Relaxed surfaces of CdCu6O8 (Fm-3m)

Miller indices refer to the conventional cell with roughly a = 9.1 Å. A slab's termination, or an adsorbate's site, needn't be the most stable one. Unless it was free, the lattice is the bulk crystal's, which may come from another functional.

A (111) slab (2 Cd, 12 Cu and 16 O atoms, net moment 3.3 μB), relaxed in r2SCAN with the first 12 atoms held:
30
Lattice="6.4436 0 0 3.2218 5.6103 0 0 0 23.4385" pbc="T T F"
Cd 3.222 1.859 10.173
Cu 6.444 1.859 10.173
Cu 4.833 4.664 10.173
Cu 8.054 4.664 10.173
O 1.361 0.755 10.955
O 5.083 0.755 10.955
O 3.222 4.033 10.954
O 3.222 1.875 12.483
Cu 1.611 0.93 12.82
Cu 4.833 0.93 12.82
Cu 3.222 3.735 12.82
O 3.222 5.594 13.156
O 6.444 3.733 7.013
O 3.222 1.856 7.348
Cu 4.87 2.817 7.515
Cu 8.018 2.817 7.515
Cu 6.444 5.558 7.51
O 5.083 2.945 9.403
O 7.804 2.945 9.403
O 6.444 5.303 9.395
O 1.881 1.094 14.708
O 4.563 1.094 14.708
O 3.222 3.42 14.706
Cu 4.862 2.819 15.342
Cu 8.025 2.819 15.342
Cu 6.444 5.576 15.339
Cd 3.222 5.609 15.553
O 6.444 2.206 15.978
O 5.123 4.503 15.962
O 7.764 4.503 15.962

A (331) slab (5 Cd, 30 Cu and 40 O atoms, net moment 9.6 μB), relaxed in r2SCAN with the first 29 atoms held:
75
Lattice="6.4436 0 0 3.2218 14.1101 0 0 0 24.6487" pbc="T T F"
Cu 6.444 0.746 10.658
Cu 4.833 7.801 10.658
Cu 8.054 7.801 10.658
O 3.222 6.923 11.145
O 4.583 11.718 11.399
O 8.305 11.718 11.399
O 6.444 2.343 11.667
Cu 1.611 3.346 11.71
Cu 4.833 3.346 11.71
Cu 3.222 10.401 11.71
Cd 6.444 10.401 11.71
O 3.222 4.349 11.753
O 4.583 9.085 12.021
O 8.305 9.085 12.021
O 3.222 13.879 12.276
Cu 3.222 5.946 12.763
Cu 4.833 13.001 12.763
Cu 8.054 13.001 12.763
O 6.444 12.124 13.249
O 1.861 2.808 13.504
O 4.583 2.808 13.504
Cu 3.222 1.491 13.815
Cd 6.444 1.491 13.815
O 3.222 7.544 13.772
Cu 4.833 8.547 13.815
Cu 8.054 8.547 13.815
O 6.444 9.549 13.858
O 1.861 0.175 14.126
O 4.583 0.175 14.126
O 3.222 6.8 7.41
O 6.444 8.351 7.437
O 1.9 1.192 7.452
O 4.544 1.192 7.452
Cd 3.222 14.083 7.502
Cu 4.854 7.457 7.704
Cu 8.033 7.457 7.704
Cu 6.444 14.08 7.738
O 5.1 12.835 7.884
O 7.787 12.835 7.884
O 3.222 3.3 8.278
Cu 6.444 9.758 8.59
Cu 1.646 2.517 8.669
Cu 4.798 2.517 8.669
O 6.444 1.735 9.048
O 5.132 6.497 9.347
O 7.755 6.497 9.347
Cd 3.222 5.247 9.389
Cu 6.444 5.18 9.627
O 6.444 11.326 9.576
Cu 4.838 12.298 9.617
Cu 8.049 12.298 9.617
O 3.222 13.238 9.659
O 1.363 3.907 9.9
O 5.08 3.907 9.9
O 6.444 8.659 10.187
O 3.222 4.965 14.385
Cu 1.61 4.132 14.843
Cu 4.833 4.132 14.843
Cu 6.444 11.133 14.923
O 6.444 3.301 15.353
O 5.117 7.878 15.535
O 7.77 7.878 15.535
Cu 6.444 6.603 15.798
Cu 4.859 13.545 15.878
Cu 8.028 13.545 15.878
O 6.444 12.67 15.987
O 1.351 5.421 16.119
O 5.093 5.421 16.119
Cd 3.222 6.674 16.067
Cu 6.444 1.793 16.344
O 3.222 14.105 16.523
O 6.444 10.181 16.56
Cu 4.846 9.325 16.725
Cu 8.041 9.325 16.725
O 3.222 8.796 17.282

A (110) slab (4 Cd, 24 Cu and 32 O atoms, net moment 7.2 μB), relaxed in r2SCAN with the first 23 atoms held:
60
Lattice="6.4436 0 0 0 9.1548 0 0 0 27.3553" pbc="T T F"
O 0 1.323 11.784
O 0 7.832 11.784
Cu 1.611 2.289 12.056
Cu 4.833 2.289 12.056
Cu 1.611 6.866 12.056
Cu 4.833 6.866 12.056
O 3.222 3.255 12.328
O 3.222 5.9 12.328
Cd 0 0 13.678
Cu 3.222 0 13.678
O 1.861 1.353 13.678
O 4.583 1.353 13.678
Cu 3.222 4.577 13.678
O 1.861 7.802 13.678
O 4.583 7.802 13.678
O 3.222 3.255 15.027
O 3.222 5.9 15.027
Cu 1.611 2.289 15.3
Cu 4.833 2.289 15.3
Cu 1.611 6.866 15.3
Cu 4.833 6.866 15.3
O 0 1.323 15.572
O 0 7.832 15.572
Cd 0 0 7.194
Cu 3.222 0 7.444
O 1.893 1.247 7.372
O 4.551 1.247 7.372
O 1.893 7.908 7.372
O 4.551 7.908 7.372
O 3.222 3.01 8.737
O 3.222 6.145 8.737
Cu 1.638 2.182 8.904
Cu 4.806 2.182 8.904
Cu 1.638 6.973 8.904
Cu 4.806 6.973 8.904
O 0 1.329 9.102
O 0 7.825 9.102
Cu 0 0 10.449
O 1.348 3.236 10.432
O 5.095 3.236 10.432
Cu 0 4.577 10.403
Cd 3.222 4.577 10.351
O 1.348 5.919 10.432
O 5.095 5.919 10.432
O 1.368 3.255 16.898
O 5.076 3.255 16.898
Cu 0 4.577 16.881
Cd 3.222 4.577 16.867
O 1.368 5.899 16.898
O 5.076 5.899 16.898
Cu 0 0 17.015
O 0 1.307 18.417
O 0 7.848 18.417
Cu 1.575 2.222 18.487
Cu 4.868 2.222 18.487
Cu 1.575 6.933 18.487
Cu 4.868 6.933 18.487
O 3.222 2.773 19.165
O 3.222 6.381 19.165
Cu 3.222 4.577 19.398

A (111) slab (2 Cd, 12 Cu and 16 O atoms, net moment 3.3 μB), relaxed in r2SCAN with the first 15 atoms held:
30
Lattice="6.4436 0 0 3.2218 5.6103 0 0 0 23.4385" pbc="T T F"
O 6.444 3.733 5.763
O 3.222 1.856 6.098
Cu 4.87 2.817 6.265
Cu 8.018 2.817 6.265
Cu 6.444 5.558 6.26
O 6.444 5.303 8.145
O 5.083 2.945 8.153
O 7.804 2.945 8.153
Cd 3.222 1.859 8.923
Cu 6.444 1.859 8.923
Cu 4.833 4.664 8.923
Cu 8.054 4.664 8.923
O 1.361 0.755 9.705
O 5.083 0.755 9.705
O 3.222 4.033 9.704
O 3.222 1.865 11.23
Cu 1.609 0.92 11.586
Cu 4.834 0.92 11.586
Cu 3.222 3.735 11.586
O 3.222 5.597 11.963
O 1.884 1.089 13.478
O 4.559 1.089 13.478
O 3.222 3.412 13.474
Cu 4.861 2.813 14.109
Cu 8.026 2.813 14.109
Cu 6.444 5.571 14.107
Cd 3.222 5.604 14.332
O 6.444 2.2 14.742
O 5.123 4.497 14.727
O 7.764 4.497 14.727

A (111) slab with O added as an adsorbate (2 Cd, 12 Cu and 17 O atoms, net moment 5.3 μB), relaxed in r2SCAN with the first 15 atoms held:
31
Lattice="6.4436 0 0 3.2218 5.6103 0 0 0 23.4385" pbc="T T F"
O 6.444 2.206 6.211
O 5.123 4.503 6.227
O 7.764 4.503 6.227
Cd 3.222 5.609 6.636
Cu 4.862 2.819 6.846
Cu 8.025 2.819 6.846
Cu 6.444 5.576 6.849
O 1.881 1.094 7.48
O 4.563 1.094 7.48
O 3.222 3.42 7.483
O 3.222 5.594 9.032
Cu 1.611 0.93 9.369
Cu 4.833 0.93 9.369
Cu 3.222 3.735 9.369
O 3.222 1.875 9.705
O 1.34 0.789 11.246
O 5.104 0.789 11.246
O 3.222 4.035 11.235
Cu 6.444 1.859 12.021
Cu 4.817 4.67 11.965
Cu 8.07 4.67 11.965
Cd 3.222 1.854 12.084
O 5.088 2.985 12.724
O 7.799 2.985 12.724
O 6.444 5.256 12.688
O 6.444 1.111 14.38
Cu 1.416 2.367 14.604
Cu 5.027 2.367 14.604
Cu 6.444 5.313 14.597
O 3.222 1.588 14.693
O 6.444 3.571 15.165

A (111) slab with OH added as an adsorbate (2 Cd, 12 Cu, 1 H and 17 O atoms, net moment 4.2 μB), relaxed in r2SCAN with the first 15 atoms held:
32
Lattice="6.4436 0 0 3.2218 5.6103 0 0 0 23.4385" pbc="T T F"
O 6.444 2.206 6.211
O 5.123 4.503 6.227
O 7.764 4.503 6.227
Cd 3.222 5.609 6.636
Cu 4.862 2.819 6.846
Cu 8.025 2.819 6.846
Cu 6.444 5.576 6.849
O 1.881 1.094 7.48
O 4.563 1.094 7.48
O 3.222 3.42 7.483
O 3.222 5.594 9.032
Cu 1.611 0.93 9.369
Cu 4.833 0.93 9.369
Cu 3.222 3.735 9.369
O 3.222 1.875 9.705
O 1.341 0.783 11.249
O 5.102 0.783 11.249
O 3.222 4.039 11.241
Cu 6.444 1.865 11.981
Cu 4.835 4.67 11.968
Cu 8.052 4.67 11.968
Cd 3.222 1.879 12.077
O 5.13 2.952 12.714
O 7.757 2.952 12.714
O 6.444 5.293 12.703
Cu 3.222 0.091 14.57
O 3.222 1.936 14.606
Cu 4.757 3.171 14.611
Cu 8.13 3.171 14.611
O 6.444 3.951 15.127
O 3.222 4.464 15.06
H 3.222 4.922 15.906

A (111) slab with OH added as an adsorbate (2 Cd, 12 Cu, 1 H and 17 O atoms, net moment 2.3 μB), relaxed in r2SCAN with the first 15 atoms held:
32
Lattice="6.4436 0 0 3.2218 5.6103 0 0 0 23.4385" pbc="T T F"
O 6.444 2.206 6.211
O 5.123 4.503 6.227
O 7.764 4.503 6.227
Cd 3.222 5.609 6.636
Cu 4.862 2.819 6.846
Cu 8.025 2.819 6.846
Cu 6.444 5.576 6.849
O 1.881 1.094 7.48
O 4.563 1.094 7.48
O 3.222 3.42 7.483
O 3.222 5.594 9.032
Cu 1.611 0.93 9.369
Cu 4.833 0.93 9.369
Cu 3.222 3.735 9.369
O 3.222 1.875 9.705
O 5.099 0.784 11.247
O 3.232 4.039 11.244
O 1.344 0.773 11.254
Cd 3.23 1.87 12.049
Cu 6.436 1.864 12.022
Cu 4.828 4.666 12.022
Cu 8.066 4.677 11.964
O 7.786 2.979 12.712
O 6.461 5.285 12.717
O 5.082 2.949 12.863
O 3.232 1.865 14.542
Cu 8.058 2.847 14.589
Cu 6.487 5.582 14.593
Cu 4.91 2.835 14.739
O 6.522 3.782 15.092
O 4.68 2.661 16.503
H 5.442 3.109 16.894
